Relaxed point defects in InGaSb2 (Pna21)

Each is one defect in a periodic cell, named by the atoms that it adds and removes. Nearby atoms may have rearranged, and its site needn't be the most stable one. Unless it was free, the lattice is the bulk crystal's, which may come from another functional.

One Sb vacancy (Ga12In12Sb23, charge +3), relaxed in r2SCAN+rVV10:
47
Lattice="-7.6902 0 7.3338 0 -8.8965 7.3338 7.6902 8.8965 7.3338" pbc="T T T"
Sb 0.64 0.929 2.589
Ga -0.637 -1.15 3.647
Sb -0.583 -0.947 6.306
Sb -4.531 1.219 6.439
Sb 3.372 5.464 6.385
Sb -0.749 -5.739 6.525
Sb 3.164 1.224 6.544
Sb -0.668 3.254 6.509
In 0.655 -3.379 6.774
In -3.213 -1.107 7.266
Ga 0.659 1.136 7.339
Ga 4.514 3.313 7.393
Sb -3.357 -5.432 9.94
Sb -3.344 3.346 9.942
Sb 0.574 1.059 9.979
Sb 4.363 3.417 10.019
Sb -3.198 -1.249 10.082
Sb 0.69 5.674 10.1
Sb -7.012 -3.277 10.187
Sb 4.55 -1.121 10.177
Sb 4.549 7.687 10.165
In -4.529 -7.814 10.959
Ga -4.499 -3.338 11.046
In 6.977 3.306 11.025
In -0.691 3.388 11.009
Ga 3.198 5.563 10.974
In -0.914 -6.01 11.091
Ga -0.919 -0.695 11.143
In -4.5 1.055 11.093
In 3.153 1.131 11.111
Ga 3.767 -3.37 11.168
Sb 3.271 5.468 13.611
Sb -0.52 7.862 13.64
Sb -4.293 -3.428 13.677
Sb -0.554 -0.976 13.694
Sb -0.697 3.273 13.823
Sb 3.142 1.201 13.895
Ga -7.015 -7.808 14.62
Ga -3.197 -5.605 14.64
In 0.704 -3.311 14.61
Ga 4.424 3.358 14.633
In -3.173 -1.075 14.714
In 4.576 -1.071 14.701
Ga 0.63 1.175 14.674
In 0.677 5.556 14.695
Sb 0.536 1.046 17.303
Ga -0.585 -1.107 18.334

One Sb vacancy (Ga12In12Sb23, charge -3), relaxed in r2SCAN+rVV10:
47
Lattice="-7.6902 0 7.3338 0 -8.8965 7.3338 7.6902 8.8965 7.3338" pbc="T T T"
Sb 0.53 1.156 2.72
Ga -0.649 -1.042 3.668
Sb -0.602 -0.898 6.307
Sb 3.246 5.511 6.357
Sb -0.711 -5.524 6.53
Sb 3.128 1.208 6.477
Sb -4.581 1.265 6.546
Sb -0.744 3.328 6.541
Ga 4.446 3.351 7.305
Ga 0.626 1.223 7.439
In 0.62 -3.147 7.503
In -3.207 -1.05 7.474
Sb -3.317 -5.402 10.011
Sb 0.367 0.69 10.024
Sb 4.339 3.444 9.976
Ga 0.855 -3.326 10.101
Sb -3.393 3.495 10.058
Sb -7.058 -3.208 10.174
Sb 4.562 -1.13 10.153
Sb 0.645 5.635 10.2
Sb 4.505 7.757 10.182
Sb -2.872 -1.259 10.265
In 3.009 1.12 10.947
In -0.679 3.195 10.947
In -0.643 -5.261 11.04
Ga -4.502 -3.211 10.977
Ga 3.097 -3.169 11.04
In -4.462 1.001 10.953
In 6.963 3.344 11.036
Ga 3.185 5.594 11
In -4.537 -7.721 11.051
Sb -0.527 -0.983 13.331
Sb -4.463 -3.359 13.656
Sb 3.283 5.526 13.662
Sb -0.578 7.948 13.709
Sb 3.096 1.266 13.81
Sb -0.709 3.259 13.813
In -3.042 -1.08 14.631
Ga -7.106 -7.672 14.729
Ga -3.272 -5.474 14.727
In 0.564 -3.188 14.689
In 4.46 -1.046 14.689
Ga 0.554 1.045 14.657
Ga 4.443 3.368 14.684
In 0.639 5.583 14.682
Sb 0.537 1.036 17.332
Ga -0.639 -1.102 18.389

One Sb vacancy (Ga12In12Sb23, charge +1), relaxed in r2SCAN+rVV10:
47
Lattice="-7.6902 0 7.3338 0 -8.8965 7.3338 7.6902 8.8965 7.3338" pbc="T T T"
In 2.353 1.193 3.542
Ga -0.47 -1.171 3.82
Sb 3.319 5.495 6.29
Sb 3.1 1.218 6.367
Sb -0.718 -5.56 6.47
Sb -0.516 -0.987 6.457
Sb -4.437 1.2 6.486
Sb -0.68 3.211 6.511
Ga 4.427 3.321 7.282
In 0.738 -3.321 7.413
In -3.181 -1.158 7.411
Ga 0.693 1.163 7.463
Sb 4.372 3.417 9.948
Sb -3.031 -5.531 10.031
Sb -3.459 3.34 10.025
Sb -6.842 -3.257 10.146
Sb 4.527 -1.185 10.113
Sb 0.551 0.995 10.08
Sb 0.712 5.64 10.14
Sb 0.608 -3.283 10.238
Sb -3.375 -1.033 10.221
Sb 4.714 7.703 10.195
In 7.006 3.369 10.947
In -4.452 -7.797 10.962
In -0.317 -5.884 11.012
Ga -4.319 -3.372 11.011
Ga 3.184 -3.306 10.963
Ga -0.807 -1.082 11.037
In -0.768 3.305 11.013
Ga 3.254 5.545 11.008
In 3.191 1.093 11.062
Sb -0.572 7.836 13.6
Sb -4.361 -3.433 13.655
Sb -0.563 -1.012 13.67
Sb 3.334 5.427 13.656
Sb -0.719 3.267 13.832
Sb 3.151 1.198 13.872
Ga -7.012 -7.724 14.109
In 0.692 -3.345 14.638
In -3.2 -1.059 14.629
Ga -3.2 -5.531 14.722
In 4.525 -1.101 14.718
Ga 0.618 1.145 14.653
Ga 4.478 3.296 14.722
In 0.706 5.557 14.655
Sb 0.585 1.036 17.307
Ga -0.644 -1.143 18.261

One Sb vacancy (Ga12In12Sb23, charge -1), loosely relaxed in r2SCAN+rVV10:
47
Lattice="-7.6902 0 7.3338 0 -8.8965 7.3338 7.6902 8.8965 7.3338" pbc="T T T"
In 1.658 0.972 3.023
Ga -0.373 -1.01 3.817
Sb 3.121 1.212 6.098
Sb 3.379 5.485 6.311
Sb -0.535 -1.025 6.461
Sb -0.569 -5.754 6.562
Sb -0.64 3.229 6.584
Ga 4.425 3.228 7.291
In 0.714 -3.377 7.37
In -3.212 -1.031 7.367
Ga 0.789 1.11 7.38
Sb -3.077 -5.462 9.992
Sb 0.568 1.004 10.026
Sb -3.611 3.205 10.003
Sb 4.405 3.39 9.985
Sb 4.578 -1.211 10.131
Sb -6.935 -3.275 10.186
Sb 0.634 -3.216 10.207
Sb -3.479 -0.984 10.185
Sb 0.708 5.625 10.152
Sb 4.78 7.7 10.182
In -4.41 -7.794 10.881
In -0.862 3.28 10.949
Ga 3.207 -3.354 10.977
Ga -4.403 -3.329 11.011
Ga -0.865 -1.049 10.984
Ga 3.269 5.55 11.021
In -0.447 -5.706 11.093
In 3.191 1.06 11.089
In 7.04 3.287 11.067
Sb -0.558 -1.003 13.628
Sb -4.49 -7.633 13.678
Sb -4.335 -3.411 13.667
Sb 3.341 5.469 13.675
Sb -0.412 7.968 13.696
Sb -0.711 3.26 13.789
Sb 3.21 1.212 13.901
In 0.734 -3.309 14.638
In -3.218 -0.991 14.624
Ga 0.649 1.145 14.616
Ga -3.194 -5.568 14.711
In 4.648 -1.104 14.689
Ga 4.593 3.354 14.67
In 0.676 5.559 14.673
Ga -6.81 -7.794 15.018
Sb 0.607 1.016 17.271
Ga -0.584 -1.132 18.362

One Sb vacancy (Ga12In12Sb23, charge -2, atomic moments summing to 0.5 μB), relaxed in r2SCAN+rVV10:
47
Lattice="-7.6902 0 7.3338 0 -8.8965 7.3338 7.6902 8.8965 7.3338" pbc="T T T"
In 1.372 0.956 2.844
Ga -0.293 -1.05 3.789
Sb 3.116 1.223 6.147
Sb -4.449 1.265 6.346
Sb 3.365 5.479 6.318
Sb -0.534 -1.037 6.444
Sb -0.571 -5.734 6.549
Sb -0.66 3.237 6.573
Ga 4.412 3.222 7.319
In 0.732 -3.363 7.388
In -3.192 -1.037 7.416
Ga 0.758 1.116 7.386
Sb -3.008 -5.461 10.015
Sb 0.534 1.035 10.037
Sb -3.628 3.187 10.024
Sb 4.405 3.383 10.005
Sb 4.582 -1.198 10.142
Sb -6.923 -3.344 10.199
Sb 0.642 -3.153 10.218
Sb -3.516 -0.935 10.226
Sb 0.72 5.625 10.162
Sb 4.808 7.68 10.19
In -4.355 -7.794 10.879
Ga -4.361 -3.343 10.979
Ga 3.221 -3.349 10.973
Ga -0.875 -1.028 10.98
In -0.882 3.316 10.955
Ga 3.292 5.561 11.03
In -0.322 -5.7 11.079
In 3.164 1.064 11.092
In 7.05 3.251 11.057
Sb -0.563 -1.011 13.637
Sb -4.329 -3.397 13.652
Sb 3.345 5.475 13.689
Sb -0.434 7.932 13.673
Sb -0.723 3.256 13.803
Sb 3.207 1.217 13.908
In -3.225 -0.973 14.64
Ga 0.641 1.136 14.623
Ga -3.199 -5.531 14.739
In 0.719 -3.325 14.653
In 4.63 -1.113 14.702
Ga 4.595 3.355 14.696
In 0.679 5.541 14.691
Ga -6.826 -7.808 14.873
Sb 0.645 0.997 17.281
Ga -0.574 -1.131 18.343

One Ga vacancy (Ga11In12Sb24, charge -3), relaxed in r2SCAN+rVV10:
47
Lattice="-7.6902 0 7.3338 0 -8.8965 7.3338 7.6902 8.8965 7.3338" pbc="T T T"
Sb 0.515 0.945 2.313
Ga -0.573 -1.041 3.683
Sb -0.564 -1.025 6.346
Sb 3.35 5.519 6.304
Sb 3.144 1.226 6.485
Sb -0.665 3.252 6.471
Sb -0.567 -5.914 6.601
In 0.572 -3.441 7.275
In -3.246 -0.945 7.276
Ga 0.627 1.116 7.348
Ga 4.481 3.348 7.332
Sb -3.329 3.39 9.94
Sb -3.29 -5.479 9.965
Sb 0.548 0.993 10.005
Sb 4.415 3.431 9.999
Sb 0.674 -3.309 10.14
Sb -3.173 -1.175 10.135
Sb 4.558 -1.219 10.146
Sb -7.014 -3.234 10.163
Sb 0.696 5.638 10.164
Sb 4.566 7.701 10.162
In -0.613 -5.73 10.957
Ga 3.209 -3.358 10.97
Ga -4.467 -3.341 10.984
Ga -0.649 -1.181 10.985
In -4.689 1.083 10.969
In 3.188 1.088 11.034
In -0.706 3.319 11.008
Ga 3.231 5.569 11.024
In -4.501 -7.792 11.124
In 7.038 3.347 11.141
Sb -4.413 -3.449 13.649
Sb -0.528 -1.021 13.644
Sb 3.263 5.51 13.681
Sb -0.676 3.251 13.842
Sb -4.844 -7.617 13.936
Sb 3.189 1.241 13.865
Ga -3.224 -5.655 14.576
In -3.179 -1.111 14.649
In 4.684 -1.067 14.648
Ga 4.587 3.409 14.608
In 0.58 5.674 14.643
In 0.714 -3.35 14.67
Ga 0.663 1.122 14.705
Sb 0.542 0.998 17.354
Ga -0.633 -1.168 18.456
Sb -0.368 -0.745 21.06

One Ga vacancy (Ga11In12Sb24, charge -2, atomic moments summing to 0.5 μB), loosely relaxed in r2SCAN+rVV10:
47
Lattice="-7.6902 0 7.3338 0 -8.8965 7.3338 7.6902 8.8965 7.3338" pbc="T T T"
Sb 0.524 0.932 2.321
Ga -0.582 -1.044 3.693
Sb -0.584 -1.05 6.349
Sb 3.343 5.512 6.308
Sb -0.595 -5.883 6.549
Sb 3.134 1.23 6.484
Sb -0.652 3.224 6.467
In 0.628 -3.444 7.309
In -3.253 -0.955 7.293
Ga 4.476 3.351 7.341
Ga 0.628 1.091 7.362
Sb -3.323 3.399 9.943
Sb -3.278 -5.484 9.989
Sb 0.548 0.995 10.011
Sb 4.406 3.43 10.003
Sb -3.165 -1.161 10.137
Sb 4.549 -1.209 10.148
Sb 0.68 -3.306 10.156
Sb -6.997 -3.242 10.18
Sb 0.69 5.642 10.179
Sb 4.564 7.702 10.179
In -0.598 -5.726 10.962
Ga 3.217 -3.354 10.975
Ga -4.449 -3.321 10.979
Ga -0.647 -1.174 10.987
In -4.674 1.099 10.976
In 3.18 1.09 11.027
In -0.709 3.316 11.004
Ga 3.222 5.573 11.021
In -4.517 -7.785 11.099
In 7.042 3.332 11.083
Sb -4.395 -3.428 13.638
Sb -0.542 -1.027 13.64
Sb 3.302 5.493 13.671
Sb 3.159 1.217 13.849
Sb -0.691 3.279 13.831
Sb -4.821 -7.588 13.909
Ga -3.207 -5.627 14.584
In 0.704 -3.347 14.679
In -3.181 -1.091 14.656
In 4.657 -1.073 14.668
Ga 0.637 1.135 14.675
Ga 4.549 3.342 14.657
In 0.635 5.65 14.676
Sb 0.546 0.995 17.312
Ga -0.642 -1.141 18.43
Sb -0.394 -0.764 21.05

One In vacancy (Ga12In11Sb24, charge -3), loosely relaxed in r2SCAN+rVV10:
47
Lattice="-7.6902 0 7.3338 0 -8.8965 7.3338 7.6902 8.8965 7.3338" pbc="T T T"
Sb 0.529 1.035 2.65
Ga -0.599 -1.103 3.774
Sb 3.292 5.456 6.293
Sb -0.336 -1.293 6.407
Sb -4.529 1.181 6.521
Sb 3.123 1.201 6.504
Sb -0.718 3.25 6.459
Sb -0.535 -5.337 6.662
In -3.01 -1.085 7.297
Ga 0.543 1.052 7.268
Ga 4.476 3.32 7.333
Sb 0.693 -3.241 9.803
Sb -3.297 -5.476 9.98
Sb 0.52 0.991 9.961
Sb -3.317 3.437 9.953
Sb 4.423 3.418 10.004
Sb -3.121 -1.224 10.149
Sb 4.525 -1.243 10.126
Sb -6.982 -3.229 10.155
Sb 0.698 5.64 10.174
Sb 4.569 7.686 10.163
In -4.508 -7.805 11.027
In -0.613 -5.456 10.964
Ga 3.088 -3.353 10.954
Ga -0.569 -1.246 10.978
In -4.511 1.081 10.991
In 3.155 1.074 10.978
In -0.694 3.308 10.99
Ga 3.231 5.553 11.012
Ga -4.445 -3.348 11.08
In 7.041 3.361 11.169
Sb -0.585 -1.046 13.65
Sb -4.746 -3.466 13.719
Sb 3.334 5.479 13.663
Sb -0.54 7.922 13.653
Sb 3.143 1.227 13.82
Sb -0.684 3.26 13.82
Ga -7.103 -7.652 14.646
Ga -3.266 -5.468 14.585
In -3.271 -1.229 14.6
Ga 4.583 3.329 14.632
In 0.662 -3.361 14.675
In 4.512 -1.102 14.665
Ga 0.612 1.105 14.682
In 0.701 5.587 14.679
Sb 0.528 1.038 17.347
Ga -0.651 -1.135 18.334

One In vacancy (Ga12In11Sb24, charge -2, atomic moments summing to 0.5 μB), relaxed in r2SCAN+rVV10:
47
Lattice="-7.6902 0 7.3338 0 -8.8965 7.3338 7.6902 8.8965 7.3338" pbc="T T T"
Sb 0.52 1.041 2.656
Ga -0.594 -1.103 3.753
Sb 3.286 5.46 6.297
Sb -0.303 -1.288 6.377
Sb -4.522 1.155 6.517
Sb 3.127 1.229 6.497
Sb -0.764 3.247 6.458
Sb -0.514 -5.35 6.671
In -3.004 -1.144 7.317
Ga 0.566 1.048 7.288
Ga 4.488 3.336 7.336
Sb 0.694 -3.248 9.776
Sb -3.305 -5.47 9.996
Sb 0.527 0.993 9.965
Sb -3.322 3.45 9.971
Sb 4.427 3.417 10.003
Sb -7.001 -3.243 10.129
Sb 4.524 -1.24 10.13
Sb -3.12 -1.214 10.155
Sb 0.704 5.648 10.174
Sb 4.569 7.687 10.173
In -4.517 -7.805 11.023
In -0.62 -5.435 10.968
Ga 3.075 -3.335 10.964
Ga -0.561 -1.239 10.975
In -4.521 1.1 10.99
In 3.162 1.078 10.984
In -0.686 3.317 10.982
Ga 3.236 5.547 11.008
Ga -4.477 -3.318 11.055
In 7.032 3.359 11.18
Sb -0.574 -1.05 13.64
Sb -0.547 7.909 13.643
Sb -4.736 -3.41 13.696
Sb 3.349 5.451 13.657
Sb 3.145 1.218 13.825
Sb -0.682 3.254 13.809
Ga -3.316 -5.503 14.63
In -3.255 -1.191 14.613
Ga -7.098 -7.692 14.659
In 0.659 -3.375 14.68
In 4.512 -1.106 14.672
Ga 0.615 1.107 14.683
Ga 4.593 3.303 14.651
In 0.703 5.579 14.656
Sb 0.525 1.046 17.345
Ga -0.651 -1.128 18.324

One interstitial Sb atom (Ga12In12Sb25, charge +1), relaxed in r2SCAN+rVV10:
49
Lattice="-7.6902 0 7.3338 0 -8.8965 7.3338 7.6902 8.8965 7.3338" pbc="T T T"
Sb 0.495 0.984 2.662
Ga -0.667 -1.218 3.55
Sb -0.596 -1.096 6.173
Sb 3.31 5.539 6.316
Sb 3.27 1.258 6.425
Sb -0.732 -5.635 6.504
Sb -4.577 1.285 6.519
Sb -0.722 3.317 6.599
Ga 0.707 1.064 6.959
In -3.199 -1.044 7.281
Ga 4.499 3.414 7.305
In 0.63 -3.335 7.389
Sb -1.033 1.318 9.181
Sb 1.392 -0.075 9.444
Sb 4.412 3.533 9.946
Sb -3.375 -5.418 10.006
Sb -6.999 -3.303 10.108
Sb -3.249 -1.139 10.121
Sb -3.467 3.669 10.057
Sb 4.501 7.767 10.141
Sb 0.53 -3.313 10.246
Sb 4.599 -1.125 10.234
Sb 0.724 5.674 10.16
In -4.56 1.222 10.939
In -4.571 -7.741 11.027
Ga 3.062 -3.129 11.041
Ga -0.734 -1.15 11.004
In 7.007 3.316 11.02
In -0.768 3.461 10.999
Ga 3.236 5.621 10.993
In -0.793 -5.679 11.092
Ga -4.52 -3.293 11.053
In 3.236 1.265 11.081
Sb -0.561 -0.969 13.632
Sb 3.3 5.499 13.626
Sb -4.424 -3.36 13.691
Sb -0.534 7.905 13.679
Sb -0.68 3.257 13.799
Sb 3.127 1.266 13.873
In 0.68 5.563 14.634
Ga -7.089 -7.729 14.695
In 0.717 -3.258 14.685
In -3.16 -1.084 14.747
In 4.527 -1.04 14.67
Ga 0.623 1.148 14.682
Ga 4.452 3.388 14.689
Ga -3.308 -5.485 14.757
Sb 0.516 1.008 17.316
Ga -0.59 -1.141 18.379

One interstitial Sb atom (Ga12In12Sb25, charge +3), relaxed in r2SCAN+rVV10:
49
Lattice="-7.6902 0 7.3338 0 -8.8965 7.3338 7.6902 8.8965 7.3338" pbc="T T T"
Sb 0.543 0.973 2.648
Ga -0.657 -1.157 3.623
Sb -0.548 -1.037 6.25
Sb 3.262 5.518 6.337
Sb -0.71 -5.671 6.472
Sb 3.154 1.216 6.522
Sb -4.499 1.254 6.486
Sb -0.692 3.215 6.469
Ga 0.631 1.091 7.234
In 0.671 -3.35 7.253
In -3.134 -1.048 7.322
Ga 4.442 3.339 7.34
Sb 0.66 0.716 9.85
Sb -3.315 -5.419 9.974
Sb -3.3 3.439 9.999
Sb 4.353 3.45 9.967
Sb 0.54 -3.338 10.069
Sb -3.182 -1.179 10.128
Sb 4.559 -1.194 10.136
Sb -7.012 -3.258 10.155
Sb 0.713 5.599 10.2
Sb 4.503 7.732 10.17
Ga 2.991 -3.319 10.949
In -0.507 2.96 10.903
In -4.505 -7.726 10.998
In -0.721 -5.66 10.994
Ga -4.493 -3.305 10.981
Ga -0.708 -1.236 10.985
In 3.21 1.119 11.031
In 6.962 3.373 11.008
Ga 3.266 5.576 11.05
In -4.54 1.071 11.055
Sb -1.871 5.51 11.975
Sb -4.391 -3.41 13.617
Sb -0.554 -1.009 13.608
Sb -0.538 7.903 13.64
Sb 3.347 5.513 13.664
Sb 3.179 1.28 13.81
Sb -0.707 3.259 13.805
Ga -3.192 -5.503 14.633
In -3.164 -1.117 14.628
Ga 0.69 1.075 14.594
Ga -6.991 -7.695 14.691
In 0.531 -3.341 14.695
In 4.505 -1.018 14.712
Ga 4.496 3.385 14.682
In 0.746 5.569 14.691
Sb 0.583 1.168 17.212
Ga -0.499 -0.952 18.257

One interstitial Sb atom (Ga12In12Sb25, charge -1), relaxed in r2SCAN+rVV10:
49
Lattice="-7.6902 0 7.3338 0 -8.8965 7.3338 7.6902 8.8965 7.3338" pbc="T T T"
Sb 0.486 1.051 2.673
Ga -0.675 -1.153 3.611
Sb 3.441 1.259 6.147
Sb -0.469 -0.917 6.21
Sb 3.275 5.51 6.315
Sb -0.752 -5.602 6.547
Sb -0.687 3.289 6.524
Sb -4.541 1.233 6.598
Ga 0.943 1.278 6.97
Ga 4.507 3.382 7.279
In 0.603 -3.25 7.409
In -3.01 -0.998 7.448
Sb 1.467 0.057 9.201
Sb -1.084 1.019 9.711
Sb 4.316 3.432 9.936
Sb -3.388 -5.531 10.045
Sb -3.444 3.678 10.018
Sb -7.183 -3.353 10.147
Sb 0.454 -3.072 10.248
Sb -3.468 -1.479 10.211
Sb 0.719 5.59 10.218
Sb 4.496 7.682 10.16
Sb 4.587 -1.163 10.272
In -4.446 1.122 10.698
In -0.727 -5.507 11.049
Ga 3.003 -3.151 11.022
Ga 3.234 5.539 11.042
In -4.537 -7.844 11.108
Ga -4.761 -3.548 11.074
In 3.13 1.181 11.084
In 6.87 3.254 11.058
In -0.784 3.385 11.105
Ga -1.054 -1.109 11.257
Sb -4.455 -3.426 13.704
Sb 3.407 5.55 13.68
Sb -0.54 7.91 13.687
Sb -0.625 -1.01 13.833
Sb 3.084 1.233 13.885
Sb -0.636 3.333 13.902
Ga -7.096 -7.715 14.711
Ga -3.222 -5.514 14.744
In 0.681 -3.321 14.736
In 4.508 -1.076 14.678
Ga 0.579 1.15 14.75
Ga 4.41 3.352 14.725
In 0.77 5.627 14.685
In -3.294 -1.069 14.777
Sb 0.533 1 17.396
Ga -0.587 -1.19 18.375

One interstitial Sb atom (Ga12In12Sb25, charge -3), loosely relaxed in r2SCAN+rVV10:
49
Lattice="-7.6902 0 7.3338 0 -8.8965 7.3338 7.6902 8.8965 7.3338" pbc="T T T"
Sb 0.535 1.053 2.676
Ga -0.643 -1.139 3.596
Sb -0.471 -0.981 6.207
Sb 3.433 1.153 6.174
Sb 3.279 5.47 6.261
Sb -0.756 -5.621 6.556
Sb -4.527 1.193 6.598
Sb -0.644 3.221 6.56
Ga 0.96 1.144 7.088
Ga 4.454 3.336 7.275
In 0.645 -3.293 7.404
In -3.047 -1.101 7.405
Sb 1.593 0.033 9.389
Sb -1.107 0.996 9.563
Sb 4.259 3.392 9.92
Sb -3.378 -5.511 10.07
Sb -3.28 3.664 10.066
Sb -7.186 -3.364 10.166
Sb 0.511 -3.113 10.235
Sb -3.467 -1.484 10.185
Sb 0.689 5.712 10.17
Sb 4.526 7.717 10.152
Sb 4.438 -0.973 10.313
In -4.375 1.142 10.712
Ga 3.102 -3.155 10.941
Ga 3.239 5.569 10.957
In -4.548 -7.828 11.103
In -0.698 -5.526 11.083
Ga -4.763 -3.533 11.11
Ga -1.004 -1.104 11.137
In -0.409 3.282 11.124
In 6.809 3.262 11.061
In 2.168 2.057 11.261
Sb 3.363 5.459 13.626
Sb -4.399 -3.446 13.733
Sb -0.546 -0.964 13.732
Sb -0.518 7.872 13.675
Sb 3.133 1.175 13.814
Sb -0.696 3.299 13.911
Ga -7.093 -7.743 14.705
In 0.68 -3.311 14.685
In 4.519 -1.136 14.667
Ga 4.391 3.283 14.743
In 0.749 5.563 14.69
Ga -3.203 -5.559 14.786
In -3.142 -1.126 14.828
Ga 0.66 1.184 14.778
Sb 0.51 1.023 17.419
Ga -0.7 -1.14 18.351

One interstitial Sb atom (Ga12In12Sb25, charge +2, atomic moments summing to 0.5 μB), relaxed in r2SCAN+rVV10:
49
Lattice="-7.6902 0 7.3338 0 -8.8965 7.3338 7.6902 8.8965 7.3338" pbc="T T T"
Sb 0.528 0.991 2.664
Ga -0.663 -1.149 3.629
Sb -0.568 -1.001 6.259
Sb 3.277 5.503 6.339
Sb -0.695 -5.605 6.488
Sb -4.542 1.229 6.455
Sb 3.165 1.202 6.512
Sb -0.698 3.236 6.482
Ga 0.639 1.112 7.244
In 0.672 -3.293 7.28
In -3.163 -1.051 7.326
Ga 4.463 3.326 7.339
Sb 0.648 0.763 9.864
Sb -3.343 3.339 9.924
Sb -3.31 -5.456 9.976
Sb 4.36 3.431 9.973
Sb -7.019 -3.252 10.149
Sb 0.599 -3.331 10.1
Sb -3.178 -1.214 10.132
Sb 4.565 -1.226 10.144
Sb 0.696 5.59 10.203
Sb 4.508 7.701 10.158
Ga 3.085 -3.409 10.933
In -0.64 2.984 10.857
In -4.517 -7.771 10.979
In -0.709 -5.635 11.011
Ga -4.494 -3.337 10.967
Ga -0.684 -1.23 10.966
In -4.553 1.04 11.033
In 3.208 1.094 11.022
In 6.97 3.375 11.02
Ga 3.247 5.558 11.041
Sb -1.812 5.579 12.054
Sb -4.397 -3.43 13.608
Sb -0.553 -0.987 13.598
Sb 3.324 5.502 13.662
Sb -0.487 8.013 13.678
Sb 3.19 1.268 13.808
Sb -0.696 3.266 13.786
Ga -3.223 -5.559 14.602
In -3.164 -1.135 14.632
Ga 0.695 1.098 14.591
Ga -6.998 -7.635 14.726
In 0.551 -3.316 14.686
In 4.542 -1.027 14.697
Ga 4.498 3.387 14.678
In 0.715 5.619 14.676
Sb 0.569 1.158 17.212
Ga -0.502 -0.953 18.302

One interstitial Sb atom (Ga12In12Sb25, charge -2, atomic moments summing to 0.5 μB), loosely relaxed in r2SCAN+rVV10:
49
Lattice="-7.6902 0 7.3338 0 -8.8965 7.3338 7.6902 8.8965 7.3338" pbc="T T T"
Sb 0.56 1.033 2.677
Ga -0.636 -1.155 3.607
Sb -0.481 -0.967 6.218
Sb 3.418 1.185 6.177
Sb 3.285 5.487 6.285
Sb -0.672 3.251 6.527
Sb -0.755 -5.62 6.564
Sb -4.529 1.215 6.605
Ga 0.922 1.206 7.033
Ga 4.468 3.344 7.265
In 0.639 -3.286 7.41
In -3.057 -1.081 7.409
Sb 1.556 -0.01 9.267
Sb -1.107 0.955 9.617
Sb 4.287 3.438 9.917
Sb -3.374 -5.495 10.053
Sb -3.28 3.694 10.059
Sb 4.532 7.753 10.146
Sb -7.196 -3.39 10.164
Sb 0.523 -3.127 10.248
Sb -3.476 -1.474 10.193
Sb 0.709 5.65 10.184
Sb 4.446 -0.932 10.348
In -4.354 1.163 10.72
In -0.697 -5.548 11.049
Ga 3.113 -3.125 10.977
Ga 3.256 5.604 10.962
In -4.54 -7.803 11.111
Ga -4.766 -3.528 11.104
In 6.83 3.217 11.074
In -0.482 3.253 11.11
Ga -1.023 -1.162 11.193
In 2.293 1.889 11.161
Sb 3.368 5.491 13.625
Sb -4.409 -3.429 13.733
Sb -0.516 7.877 13.677
Sb -0.577 -0.99 13.782
Sb 3.105 1.201 13.823
Sb -0.671 3.288 13.912
Ga -7.089 -7.74 14.709
In 0.685 -3.326 14.699
In 4.525 -1.105 14.657
Ga 4.389 3.314 14.727
In 0.749 5.573 14.688
Ga -3.207 -5.538 14.779
Ga 0.641 1.16 14.786
In -3.192 -1.097 14.853
Sb 0.524 0.977 17.422
Ga -0.694 -1.189 18.355

One interstitial Ga atom (Ga13In12Sb24, charge +3), relaxed in r2SCAN+rVV10:
49
Lattice="-7.6902 0 7.3338 0 -8.8965 7.3338 7.6902 8.8965 7.3338" pbc="T T T"
Sb 0.531 0.983 2.644
Ga -0.66 -1.14 3.658
Sb -0.618 -0.846 6.292
Sb 3.376 5.477 6.438
Sb -0.73 -5.699 6.472
Sb -4.53 1.192 6.458
Sb 3.173 1.195 6.515
Sb -0.547 3.312 6.459
In 0.384 -3.252 7.183
Ga 0.688 1.178 7.35
In -3.231 -1.136 7.356
Ga 4.492 3.293 7.381
Ga 2.603 -4.268 8.661
Sb -3.315 -5.52 9.963
Sb 0.532 1.037 9.968
Sb -3.241 3.311 10.015
Sb 4.346 3.389 10.01
Sb 0.718 5.727 10.143
Sb -7.091 -3.277 10.153
Sb 0.66 -3.253 10.223
Sb -3.201 -1.254 10.177
Sb 4.561 -1.209 10.182
Sb 4.538 7.677 10.164
Ga -4.575 -3.418 10.844
In -4.556 -7.839 10.97
In -0.7 -5.626 10.985
Ga -0.711 -1.027 11
In 3.145 1.067 11.036
In 6.973 3.281 10.988
Ga 3.225 5.549 10.993
In -4.589 1.018 11.056
In -0.473 3.394 11.07
Ga 3.318 -3.302 11.179
Sb -4.318 -3.426 13.578
Sb -0.534 -0.992 13.628
Sb 3.296 5.442 13.631
Sb -0.49 7.931 13.653
Sb 3.137 1.19 13.837
Sb -0.702 3.276 13.854
Ga -3.045 -5.668 14.536
Ga -7.005 -7.729 14.69
In 0.724 -3.255 14.675
In -3.13 -1.085 14.704
In 4.605 -1.039 14.694
Ga 0.635 1.153 14.65
Ga 4.446 3.319 14.654
In 0.682 5.585 14.664
Sb 0.518 1.005 17.286
Ga -0.625 -1.104 18.362
